Relaxed crystal structures

Ir2Zn2In (P-3m1), relaxed in r2SCAN:
{"group": "P-3m1", "cell": {"a": 4.414, "c": 5.071}, "sites": [["Ir", "2d", "1/3", "2/3", 0.1479], ["Zn", "2d", "1/3", "2/3", 0.6373], ["In", "1a", 0, 0, 0]]}

Ir2Zn2In (I4/mmm), relaxed in r2SCAN:
{"group": "I4/mmm", "cell": {"a": 3.121, "c": 15.223}, "sites": [["Ir", "4e", 0, 0, 0.3867], ["Zn", "4e", 0, 0, 0.2042], ["In", "2a", 0, 0, 0]]}

Os2Zn2In (I4/mmm), relaxed in r2SCAN:
{"group": "I4/mmm", "cell": {"a": 3.074, "c": 15.735}, "sites": [["Os", "4e", 0, 0, 0.3863], ["Zn", "4e", 0, 0, 0.2049], ["In", "2a", 0, 0, 0]]}
